Relaxed structures: Fm-3m LaTe(100) on Ia-3 Sc2O3(100)

5 cells of LaTe(100) on 1 of Sc2O3(100), with [031] along [001]; the film is strained by −3.8% and −3.8% in the plane and +0.8% along its normal. The learned potential PET-MAD placed the film on the substrate, for up to three pairs of terminations. DFT then relaxed up to 6 Å on each side of the interface, with the rest of the substrate held and the rest of the film rigid, and the same atoms of each slab alone.

The interface (20 La, 96 O, 64 Sc and 20 Te atoms), relaxed in r2SCAN+rVV10:
200
Lattice="9.8413 0 0 0 9.8413 0 0 0 46.08" pbc="T T F"
O 8.388 6.138 6.57
Sc 9.37 7.322 7.733
Sc 4.569 7.184 7.76
Sc 7.641 4.934 7.948
Sc 2.415 0.118 8.088
O 1.343 8.156 8.282
O 3.66 1.528 8.575
O 8.879 3.501 8.638
O 6.145 6.564 8.552
O 3.496 5.941 8.671
O 8.446 8.693 8.731
O 6.584 0.968 8.767
O 3.908 8.7 8.785
O 6.215 3.91 9.029
O 1.175 1.056 9.187
O 8.749 6.106 9.227
Sc 7.415 2.397 9.742
Sc 5.095 0.454 9.781
Sc 5.031 5.153 9.973
Sc 2.434 7.289 9.962
Sc 7.355 7.495 10.034
Sc 9.763 9.535 10.021
Sc 2.573 2.319 10.07
Sc 9.694 4.529 10.131
O 8.801 1.177 10.946
O 3.891 3.724 10.914
O 1.097 6.072 10.884
O 5.934 8.697 10.913
O 1.197 3.401 11.242
O 1.532 8.728 11.192
O 3.427 1.044 11.281
O 6.106 1.559 11.342
O 8.313 3.835 11.328
O 6.449 6.015 11.265
O 3.746 6.428 11.336
O 8.649 8.365 11.426
Sc 7.33 0.061 12.077
Sc 2.495 4.914 12.063
Sc 4.619 2.433 12.427
Sc 9.478 2.442 12.429
Sc 0.35 7.385 12.427
Sc 5.262 7.389 12.408
Sc 7.369 4.925 12.787
Sc 2.473 9.826 12.764
O 1.17 1.522 13.48
O 6.091 3.399 13.48
O 8.671 6.442 13.48
O 3.75 8.32 13.48
O 8.32 1.066 13.584
O 3.399 3.855 13.584
O 1.522 5.987 13.584
O 6.442 8.775 13.584
O 3.855 1.17 13.935
O 8.775 3.75 13.935
O 5.987 6.091 13.935
O 1.066 8.671 13.935
Sc 0 0.351 14.874
Sc 2.46 2.46 14.874
Sc 7.381 2.46 14.874
Sc 4.921 4.57 14.874
Sc 0 5.272 14.874
Sc 2.46 7.381 14.874
Sc 7.381 7.381 14.874
Sc 4.921 9.49 14.874
O 5.987 1.17 15.813
O 1.066 3.75 15.813
O 3.855 6.091 15.813
O 8.775 8.671 15.813
O 1.522 1.066 16.164
O 6.442 3.855 16.164
O 8.32 5.987 16.164
O 3.399 8.775 16.164
O 8.671 1.522 16.269
O 3.75 3.399 16.269
O 1.17 6.442 16.269
O 6.091 8.32 16.269
Sc 7.381 0 16.983
Sc 2.46 4.921 16.983
Sc 0.351 2.46 17.335
Sc 5.272 2.46 17.335
Sc 4.57 7.381 17.335
Sc 9.49 7.381 17.335
Sc 2.46 0 17.686
Sc 7.381 4.921 17.686
O 3.75 1.522 18.401
O 8.671 3.399 18.401
O 6.091 6.442 18.401
O 1.17 8.32 18.401
O 6.442 1.066 18.505
O 1.522 3.855 18.505
O 3.399 5.987 18.505
O 8.32 8.775 18.505
O 1.066 1.17 18.856
O 5.987 3.75 18.856
O 8.775 6.091 18.856
O 3.855 8.671 18.856
Sc 4.921 0.351 19.795
Sc 2.46 2.46 19.795
Sc 7.381 2.46 19.795
Sc 0 4.57 19.795
Sc 4.921 5.272 19.795
Sc 2.46 7.381 19.795
Sc 7.381 7.381 19.795
Sc 0 9.49 19.795
O 8.775 1.17 20.734
O 3.855 3.75 20.734
O 1.066 6.091 20.734
O 5.987 8.671 20.734
O 3.399 1.066 21.085
O 8.32 3.855 21.085
O 6.442 5.987 21.085
O 1.522 8.775 21.085
O 6.091 1.522 21.189
O 1.17 3.399 21.189
O 3.75 6.442 21.189
O 8.671 8.32 21.189
Sc 7.366 0.02 21.869
Sc 2.471 4.891 21.877
Sc 9.482 2.475 22.233
Sc 0.366 7.397 22.243
Sc 5.275 7.387 22.241
Sc 4.551 2.446 22.254
Sc 7.371 4.939 22.607
Sc 2.464 9.821 22.607
O 6.065 3.451 23.232
O 1.173 1.498 23.291
O 3.774 8.302 23.338
O 8.279 1.101 23.351
O 1.543 5.957 23.372
O 8.684 6.466 23.427
O 6.431 8.806 23.424
O 3.372 3.804 23.456
O 3.851 1.127 23.799
O 8.755 3.785 23.75
O 5.981 6.129 23.796
O 1.097 8.643 23.764
Sc 9.783 0.362 24.587
Sc 7.323 2.511 24.647
Sc 0.104 5.275 24.612
Sc 7.392 7.542 24.642
Sc 4.901 4.592 24.699
Sc 2.556 7.281 24.686
Sc 2.471 2.37 24.756
Sc 4.813 9.435 24.825
O 1.062 3.729 25.516
O 5.979 1.129 25.669
O 8.815 8.731 25.652
O 3.818 5.947 25.803
O 8.613 1.583 25.937
O 6.314 3.817 25.881
O 1.347 0.971 26.037
O 1.122 6.508 26.022
O 6.12 8.302 26.062
O 3.295 8.6 26.061
O 3.606 3.232 26.272
Sc 7.405 0.025 26.682
Sc 2.256 4.904 26.779
Sc 0.261 2.419 26.983
Sc 5.347 2.543 27.048
La 1.193 8.689 27.328
La 4.897 7.196 27.641
O 1.079 3.939 28.144
Te 4.105 0.291 29.073
Te 7.91 7.878 29.168
Te 5.949 4.234 29.415
La 9.217 4.81 29.531
Te 2.312 6.52 29.496
Te 0.331 1.265 29.624
La 2.856 3.213 29.675
La 7.092 1.143 29.874
La 4.005 0.082 32.488
La 7.962 7.969 32.521
La 6.008 4.009 32.65
La 0.084 2.065 32.682
La 2.071 5.963 32.675
Te 8.947 5.036 32.806
Te 5.022 6.984 32.818
Te 3.055 3.016 32.894
Te 1.074 8.926 32.897
Te 6.947 1.043 32.989
Te 4.023 0.084 35.939
Te 0.086 2.053 35.939
Te 5.991 4.021 35.939
Te 2.054 5.989 35.939
Te 7.959 7.957 35.939
La 6.976 1.069 36.161
La 3.04 3.037 36.161
La 8.944 5.006 36.161
La 5.008 6.974 36.161
La 1.071 8.942 36.161
La 4.023 0.077 39.039
La 0.087 2.045 39.039
La 5.992 4.013 39.039
La 2.055 5.982 39.039
La 7.96 7.95 39.039
Te 6.975 1.062 39.559
Te 3.039 3.03 39.559
Te 8.943 4.999 39.559
Te 5.007 6.967 39.559
Te 1.07 8.935 39.559

The strained slab of Fm-3m LaTe(100) alone (20 La and 20 Te atoms), relaxed in r2SCAN+rVV10:
40
Lattice="9.8413 0 0 0 9.8413 0 0 0 24" pbc="T T F"
Te 4.05 0.041 6.748
Te 0.114 2.01 6.749
Te 6.018 3.978 6.747
Te 7.987 7.915 6.748
Te 2.082 5.946 6.751
La 7.003 1.026 7.339
La 3.066 2.994 7.339
La 8.97 4.962 7.339
La 5.035 6.93 7.339
La 1.098 8.899 7.339
La 4.051 0.042 10.092
La 0.114 2.01 10.093
La 6.019 3.978 10.091
La 2.083 5.947 10.095
La 7.987 7.915 10.093
Te 7.003 1.026 10.512
Te 3.067 2.994 10.513
Te 8.972 4.962 10.513
Te 5.035 6.931 10.513
Te 1.099 8.899 10.513
Te 4.05 0.042 13.531
Te 0.114 2.01 13.531
Te 6.018 3.978 13.531
Te 2.082 5.947 13.531
Te 7.987 7.915 13.531
La 7.004 1.026 13.753
La 3.067 2.995 13.753
La 8.972 4.963 13.753
La 5.035 6.931 13.753
La 1.099 8.899 13.753
La 4.051 0.034 16.631
La 0.114 2.002 16.631
La 6.019 3.971 16.631
La 2.082 5.939 16.631
La 7.987 7.907 16.631
Te 7.003 1.019 17.151
Te 3.066 2.988 17.151
Te 8.971 4.956 17.151
Te 5.034 6.924 17.151
Te 1.098 8.893 17.151

The interface (20 La, 96 O, 64 Sc and 20 Te atoms), relaxed in r2SCAN+rVV10:
200
Lattice="9.8413 0 0 0 9.8413 0 0 0 48" pbc="T T F"
O 6.272 3.726 7.187
O 8.486 6.121 7.186
Sc 5.436 2.523 8.346
Sc 7.379 4.925 8.303
Sc 9.33 7.316 8.35
Sc 2.461 0.001 8.755
O 3.631 1.706 9.035
O 1.294 8.139 9.033
O 6.395 1.089 9.336
O 8.736 3.509 9.341
O 6.023 6.335 9.34
O 8.369 8.752 9.336
O 1.22 0.989 9.841
O 3.703 8.853 9.843
O 6.046 3.674 9.858
O 8.712 6.167 9.857
Sc 7.507 2.391 10.509
Sc 7.256 7.45 10.51
Sc 5.036 0.363 10.614
Sc 9.727 9.479 10.615
Sc 2.496 2.328 10.708
Sc 9.573 4.614 10.729
Sc 5.191 5.227 10.73
Sc 2.428 7.515 10.709
O 3.816 3.744 11.534
O 1.106 6.099 11.533
O 8.817 1.152 11.592
O 5.946 8.691 11.593
O 1.144 3.413 11.844
O 3.778 6.429 11.844
O 3.425 1.072 11.915
O 1.496 8.77 11.915
O 6.117 1.499 12.043
O 8.262 3.804 11.995
O 6.502 6.04 11.995
O 8.647 8.345 12.043
Sc 7.38 0 12.746
Sc 2.46 4.919 12.661
Sc 9.483 2.446 13.077
Sc 4.604 2.463 13.072
Sc 0.318 7.379 13.072
Sc 5.28 7.397 13.077
Sc 2.46 0 13.446
Sc 7.38 4.921 13.478
O 1.17 1.522 14.137
O 6.091 3.399 14.137
O 8.671 6.442 14.137
O 3.75 8.32 14.137
O 8.32 1.066 14.241
O 3.399 3.855 14.241
O 1.522 5.987 14.241
O 6.442 8.775 14.241
O 3.855 1.17 14.592
O 8.775 3.75 14.592
O 5.987 6.091 14.592
O 1.066 8.671 14.592
Sc 0 0.351 15.531
Sc 2.46 2.46 15.531
Sc 7.381 2.46 15.531
Sc 4.921 4.57 15.531
Sc 0 5.272 15.531
Sc 2.46 7.381 15.531
Sc 7.381 7.381 15.531
Sc 4.921 9.49 15.531
O 5.987 1.17 16.47
O 1.066 3.75 16.47
O 3.855 6.091 16.47
O 8.775 8.671 16.47
O 1.522 1.066 16.821
O 6.442 3.855 16.821
O 8.32 5.987 16.821
O 3.399 8.775 16.821
O 8.671 1.522 16.925
O 3.75 3.399 16.925
O 1.17 6.442 16.925
O 6.091 8.32 16.925
Sc 7.381 0 17.64
Sc 2.46 4.921 17.64
Sc 0.351 2.46 17.991
Sc 5.272 2.46 17.991
Sc 4.57 7.381 17.991
Sc 9.49 7.381 17.991
Sc 2.46 0 18.343
Sc 7.381 4.921 18.343
O 3.75 1.522 19.057
O 8.671 3.399 19.057
O 6.091 6.442 19.057
O 1.17 8.32 19.057
O 6.442 1.066 19.162
O 1.522 3.855 19.162
O 3.399 5.987 19.162
O 8.32 8.775 19.162
O 1.066 1.17 19.513
O 5.987 3.75 19.513
O 8.775 6.091 19.513
O 3.855 8.671 19.513
Sc 4.921 0.351 20.452
Sc 2.46 2.46 20.452
Sc 7.381 2.46 20.452
Sc 0 4.57 20.452
Sc 4.921 5.272 20.452
Sc 2.46 7.381 20.452
Sc 7.381 7.381 20.452
Sc 0 9.49 20.452
O 8.775 1.17 21.391
O 3.855 3.75 21.391
O 1.066 6.091 21.391
O 5.987 8.671 21.391
O 3.399 1.066 21.742
O 8.32 3.855 21.742
O 6.442 5.987 21.742
O 1.522 8.775 21.742
O 6.091 1.522 21.846
O 1.17 3.399 21.846
O 3.75 6.442 21.846
O 8.671 8.32 21.846
Sc 7.381 0 22.521
Sc 2.46 4.921 22.509
Sc 4.562 2.447 22.91
Sc 9.521 2.459 22.918
Sc 0.359 7.394 22.91
Sc 5.241 7.382 22.918
Sc 2.46 0 23.254
Sc 7.381 4.921 23.325
O 8.339 1.046 24.048
O 1.19 1.503 23.963
O 3.35 3.822 24.004
O 1.572 6.02 24.004
O 3.731 8.339 23.962
O 6.423 8.796 24.048
O 6.056 3.418 24.126
O 8.706 6.424 24.127
O 3.897 1.159 24.404
O 8.745 3.733 24.442
O 6.018 6.11 24.442
O 1.023 8.683 24.404
Sc 7.393 2.289 25.266
Sc 4.684 4.615 25.268
Sc 0.237 5.228 25.268
Sc 7.37 7.553 25.265
Sc 0.063 0.348 25.398
Sc 4.858 9.495 25.397
Sc 2.557 2.39 25.461
Sc 2.364 7.453 25.46
O 6.146 1.012 26.232
O 1.123 3.681 26.166
O 3.799 6.162 26.166
O 8.617 8.83 26.233
O 1.476 1.099 26.667
O 3.773 3.52 26.657
O 1.149 6.323 26.657
O 3.445 8.744 26.666
O 8.62 1.662 26.781
O 6.142 8.181 26.779
Sc 7.38 0.001 27.379
Sc 2.462 4.922 27.531
Sc 0.43 2.432 27.639
Sc 4.491 7.412 27.638
O 1.143 3.91 28.785
O 3.78 5.934 28.785
Te 9.342 0.9 30.189
Te 5.428 8.95 30.184
Te 7.384 4.925 30.374
Te 3.535 2.914 30.816
Te 1.392 6.937 30.814
La 0.53 3.933 30.923
La 4.397 5.917 30.923
La 2.465 0.004 31.018
La 6.46 2.001 31.078
La 8.309 7.849 31.078
La 9.338 0.983 33.642
La 5.432 8.869 33.639
La 7.385 4.926 33.841
La 3.475 2.952 34.051
La 1.454 6.9 34.05
Te 2.465 0.005 34.207
Te 6.429 1.949 34.238
Te 0.491 3.908 34.236
Te 4.438 5.944 34.235
Te 8.341 7.902 34.238
Te 9.353 0.989 37.268
Te 3.448 2.957 37.268
Te 7.384 4.925 37.268
Te 1.48 6.894 37.268
Te 5.416 8.862 37.268
La 2.465 0.004 37.489
La 6.401 1.973 37.489
La 0.497 3.941 37.489
La 4.433 5.909 37.489
La 8.37 7.877 37.489
La 9.353 0.996 40.367
La 3.448 2.965 40.367
La 7.385 4.933 40.367
La 1.48 6.901 40.367
La 5.417 8.87 40.367
Te 2.464 0.011 40.887
Te 6.4 1.98 40.887
Te 0.495 3.948 40.887
Te 4.432 5.916 40.887
Te 8.368 7.884 40.887
